Relaxed structures: R-3c LaCuO3(01-12) on Pnma IrGe(001)

2 cells of LaCuO3(01-12) on 3 of IrGe(001), with [2-1-10] along [100]; the film is strained by +1.7% and −1.4% in the plane and +0.1% along its normal. The learned potential PET-MAD placed the film on the substrate, for up to three pairs of terminations. DFT then relaxed up to 6 Å on each side of the interface, with the rest of the substrate held and the rest of the film rigid, and the same atoms of each slab alone.

The interface (12 Cu, 24 Ge, 24 Ir, 12 La and 36 O atoms), relaxed in r2SCAN+rVV10:
108
Lattice="0 5.5598 0 -10.6524 0 0 0 0 35.84" pbc="T T F"
Ge -9.763 1.665 6.501
Ge -6.212 1.665 6.501
Ge -2.662 1.665 6.501
Ir -7.991 0.021 7.206
Ir -4.441 0.021 7.206
Ir -0.89 0.021 7.206
Ir -7.989 2.823 7.643
Ir -4.438 2.823 7.643
Ir -0.887 2.823 7.643
Ge -9.765 4.479 8.467
Ge -6.214 4.479 8.467
Ge -2.663 4.479 8.467
Ge -7.99 1.095 9.44
Ge -4.439 1.095 9.44
Ge -0.888 1.095 9.44
Ir -9.766 2.783 10.252
Ir -6.215 2.783 10.252
Ir -2.665 2.783 10.252
Ir -9.765 0.006 10.769
Ir -6.215 0.006 10.769
Ir -2.664 0.006 10.769
Ge -7.989 3.842 11.602
Ge -4.439 3.842 11.602
Ge -0.888 3.842 11.602
Ge -9.765 1.717 12.574
Ge -6.214 1.717 12.574
Ge -2.663 1.717 12.574
Ir -4.494 0.026 13.301
Ir -0.859 0.034 13.338
Ir -7.982 5.553 13.404
Ir -4.458 2.792 13.938
Ir -0.883 2.814 13.884
Ir -7.984 2.762 13.978
Ge -2.682 4.561 14.644
Ge -6.218 4.446 14.767
Ge -9.763 4.561 14.781
Ge -4.524 0.934 15.619
Ge -0.868 1.006 15.671
Ge -7.882 1.052 15.819
Ir -2.539 2.809 16.34
Ir -10.102 2.931 16.537
Ir -6.009 2.639 16.584
Ir -2.766 0.031 16.907
Ir -9.703 0.168 17.113
Ir -6.194 5.303 17.094
Ge -8.027 3.598 17.656
O -1.067 5.337 18.242
Ge -4.102 2.632 18.27
Ge -1.135 3.497 18.313
O -3.448 0.948 18.694
O -9.086 0.933 18.875
O -6.128 0.112 19.074
Cu -6.903 1.759 19.289
O -2.687 3.442 19.392
Cu -4.306 4.917 19.399
O -7.929 3.369 19.482
Cu -9.58 4.85 19.536
Cu -1.334 1.113 19.551
O -5.146 3.035 19.71
O -0.136 3.356 19.841
O -6.914 1.472 21.3
O -1.576 1.423 21.37
La -9.447 1.91 21.382
La -6.798 4.617 21.379
O -4.089 5.021 21.378
O -9.356 5.071 21.398
La -4.136 1.82 21.583
La -1.548 4.568 21.608
O -8.192 3.168 23.12
O -5.545 3.305 23.115
O -0.178 3.285 23.144
O -2.86 3.157 23.212
Cu -6.814 1.84 23.338
Cu -1.448 1.816 23.379
Cu -9.431 4.638 23.366
Cu -4.147 4.635 23.374
O -5.39 0.562 23.547
O -8.045 0.389 23.644
O -2.74 0.381 23.629
O -0.079 0.485 23.59
La -9.429 1.855 25.231
La -4.103 1.855 25.231
La -6.764 4.6 25.233
La -1.438 4.6 25.233
O -6.772 2.126 25.33
O -1.446 2.126 25.33
O -9.446 4.333 25.33
O -4.12 4.333 25.33
O -5.527 0.345 27.118
O -0.201 0.345 27.118
O -8.187 0.555 27.109
O -2.861 0.555 27.109
Cu -6.759 1.862 27.271
Cu -1.433 1.862 27.271
Cu -9.424 4.598 27.271
Cu -4.097 4.598 27.271
O -5.327 3.117 27.484
O -0.001 3.117 27.484
O -7.992 3.344 27.479
O -2.666 3.344 27.479
La -9.36 1.703 28.938
La -4.034 1.703 28.938
La -6.705 4.758 28.938
La -1.379 4.758 28.938
O -6.813 1.525 29.362
O -1.486 1.525 29.362
O -9.459 4.937 29.363
O -4.133 4.937 29.363

The strained slab of R-3c LaCuO3(01-12) alone (12 Cu, 12 La and 36 O atoms), relaxed in r2SCAN+rVV10:
60
Lattice="0 5.5598 0 -10.6524 0 0 0 0 23.04" pbc="T T F"
Cu -6.865 1.833 6.593
Cu -1.539 1.833 6.593
Cu -9.528 4.621 6.593
Cu -4.202 4.621 6.592
O -5.548 0.432 6.761
O -0.222 0.431 6.761
O -8.211 0.463 6.76
O -2.885 0.463 6.76
O -8.189 3.235 6.851
O -5.526 3.22 6.851
O -2.863 3.235 6.85
O -0.199 3.22 6.852
La -9.53 1.821 8.384
La -4.204 1.821 8.384
La -6.867 4.633 8.384
La -1.541 4.633 8.384
O -6.852 1.667 8.672
O -1.526 1.667 8.672
O -9.511 4.788 8.672
O -4.185 4.787 8.672
O -8.301 3.098 10.409
O -2.975 3.098 10.409
O -5.638 3.356 10.403
O -0.311 3.355 10.403
Cu -6.846 1.848 10.512
Cu -1.519 1.847 10.512
Cu -9.509 4.607 10.512
Cu -4.183 4.607 10.512
O -8.088 0.357 10.74
O -2.762 0.358 10.74
O -5.425 0.537 10.735
O -0.099 0.537 10.736
La -9.48 1.854 12.326
La -4.154 1.854 12.326
La -6.815 4.599 12.327
La -1.489 4.599 12.327
O -6.823 2.125 12.424
O -1.497 2.125 12.424
O -9.497 4.332 12.424
O -4.171 4.332 12.424
O -5.578 0.343 14.213
O -0.252 0.343 14.213
O -8.238 0.554 14.204
O -2.912 0.554 14.204
Cu -6.81 1.861 14.365
Cu -1.484 1.861 14.365
Cu -9.475 4.596 14.366
Cu -4.148 4.596 14.366
O -5.378 3.116 14.578
O -0.052 3.116 14.578
O -8.043 3.343 14.574
O -2.717 3.343 14.574
La -9.411 1.702 16.032
La -4.085 1.702 16.032
La -6.756 4.757 16.032
La -1.43 4.757 16.032
O -6.864 1.523 16.456
O -1.538 1.523 16.456
O -9.51 4.936 16.457
O -4.184 4.936 16.457

The interface (12 Cu, 24 Ge, 24 Ir, 12 La and 36 O atoms), relaxed in r2SCAN+rVV10:
108
Lattice="0 5.5598 0 -10.6524 0 0 0 0 38.4" pbc="T T F"
Ge -9.763 1.665 7.483
Ge -6.212 1.665 7.483
Ge -2.662 1.665 7.483
Ir -7.991 0.021 8.189
Ir -4.441 0.021 8.189
Ir -0.89 0.021 8.189
Ir -7.989 2.823 8.625
Ir -4.438 2.823 8.625
Ir -0.887 2.823 8.625
Ge -9.765 4.479 9.45
Ge -6.214 4.479 9.45
Ge -2.663 4.479 9.45
Ge -7.99 1.095 10.423
Ge -4.439 1.095 10.423
Ge -0.888 1.095 10.423
Ir -9.766 2.783 11.234
Ir -6.215 2.783 11.234
Ir -2.665 2.783 11.234
Ir -9.765 0.006 11.752
Ir -6.215 0.006 11.752
Ir -2.664 0.006 11.752
Ge -7.989 3.842 12.584
Ge -4.439 3.842 12.584
Ge -0.888 3.842 12.584
Ge -9.765 1.717 13.557
Ge -6.214 1.717 13.557
Ge -2.663 1.717 13.557
Ir -4.426 0.025 14.397
Ir -0.883 0.036 14.375
Ir -8.016 5.547 14.424
Ir -8.011 2.731 14.866
Ir -4.365 2.797 14.902
Ir -0.934 2.814 14.898
Ge -6.203 4.383 15.592
Ge -9.799 4.415 15.699
Ge -2.655 4.592 15.783
Ge -0.986 1.143 16.689
Ge -8.047 0.942 16.752
Ge -4.247 1.278 16.814
Ir -6.454 2.704 17.403
Ir -9.562 2.712 17.499
Ir -2.55 2.863 17.537
Ir -5.96 5.513 17.742
Ir -10.053 5.495 17.966
Ir -2.543 5.486 18.238
Ge -7.954 4.345 18.523
Ge -4.587 3.646 18.592
Ge -0.677 3.554 18.847
O -4.963 3.283 20.323
O -7.947 4.861 20.256
O -2.708 0.368 20.356
O -0.491 3.157 20.61
La -2.905 2.722 21.345
La -5.565 5.465 21.259
La -0.475 0.016 21.35
La -8.421 2.806 21.371
O -6.989 1.377 22.523
O -9.695 1.332 22.725
O -4.35 1.334 22.752
O -1.676 1.394 22.939
O -6.953 4.152 22.871
Cu -5.657 2.736 23.002
O -9.613 4.139 22.967
O -4.298 4.128 22.99
O -1.635 4.221 23.037
Cu -8.295 5.554 22.995
Cu -0.327 2.776 23.102
Cu -3.013 5.551 23.079
O -8.269 0.257 25.04
O -5.658 2.518 25.047
La -0.367 0.032 25.15
O -2.995 0.247 25.085
O -0.285 2.533 25.078
La -5.676 0.02 25.157
La -8.346 2.75 25.193
La -3.028 2.747 25.154
O -7.079 4.046 26.735
O -1.752 4.046 26.735
O -9.739 4.29 26.729
O -4.413 4.29 26.729
Cu -8.291 0.004 26.966
Cu -2.964 0.004 26.966
Cu -5.628 2.772 26.966
Cu -0.302 2.772 26.966
O -6.798 1.222 27.083
O -1.472 1.222 27.083
O -9.466 1.552 27.083
O -4.14 1.552 27.083
O -5.616 2.963 28.803
O -0.289 2.963 28.803
O -8.284 5.368 28.802
O -2.958 5.368 28.802
La -8.267 2.791 29.045
La -2.94 2.791 29.045
La -5.603 5.544 29.044
La -0.277 5.544 29.044
O -9.606 1.378 30.599
O -6.945 1.393 30.595
O -4.28 1.378 30.599
O -1.618 1.393 30.595
O -9.581 4.146 30.716
O -4.254 4.146 30.716
O -6.917 4.186 30.715
O -1.591 4.186 30.715
Cu -5.603 2.776 30.876
Cu -0.277 2.776 30.876
Cu -8.266 5.556 30.878
Cu -2.94 5.556 30.878

The strained slab of R-3c LaCuO3(01-12) alone (12 Cu, 12 La and 36 O atoms), relaxed in r2SCAN+rVV10:
60
Lattice="0 5.5598 0 -10.6524 0 0 0 0 23.04" pbc="T T F"
O -5.673 3.082 6.55
O -2.987 5.25 6.546
O -8.317 5.251 6.55
O -0.346 3.081 6.551
La -8.373 2.899 7.008
La -3.046 2.9 7.007
La -5.718 5.432 7.006
La -0.392 5.433 7.006
O -9.726 1.334 8.435
O -4.4 1.334 8.433
O -7.063 1.439 8.442
O -1.737 1.439 8.442
Cu -8.35 0.011 8.644
Cu -3.024 0.011 8.644
Cu -5.686 2.762 8.643
Cu -0.361 2.762 8.644
O -9.639 4.118 8.779
O -4.313 4.118 8.777
O -6.977 4.214 8.784
O -1.651 4.215 8.784
O -8.336 0.266 10.609
O -3.011 0.266 10.61
O -5.672 2.506 10.608
O -0.346 2.506 10.608
La -5.704 0.016 10.714
La -0.378 0.016 10.714
La -8.367 2.754 10.715
La -3.041 2.754 10.715
O -7.108 4.043 12.304
O -1.782 4.043 12.304
O -9.769 4.286 12.297
O -4.443 4.286 12.297
Cu -8.32 0 12.534
Cu -2.994 0 12.534
Cu -5.657 2.768 12.534
Cu -0.331 2.768 12.534
O -6.827 1.218 12.651
O -1.501 1.218 12.651
O -9.495 1.548 12.651
O -4.169 1.548 12.651
O -5.645 2.959 14.372
O -0.319 2.959 14.372
O -8.313 5.364 14.371
O -2.987 5.364 14.371
La -8.296 2.787 14.613
La -2.97 2.787 14.613
La -5.632 5.54 14.612
La -0.306 5.54 14.612
O -9.636 1.375 16.167
O -6.974 1.389 16.163
O -4.31 1.375 16.167
O -1.648 1.389 16.163
O -9.61 4.142 16.285
O -4.284 4.142 16.285
O -6.946 4.182 16.284
O -1.62 4.182 16.284
Cu -5.632 2.773 16.445
Cu -0.306 2.773 16.445
Cu -8.295 5.552 16.446
Cu -2.969 5.552 16.446
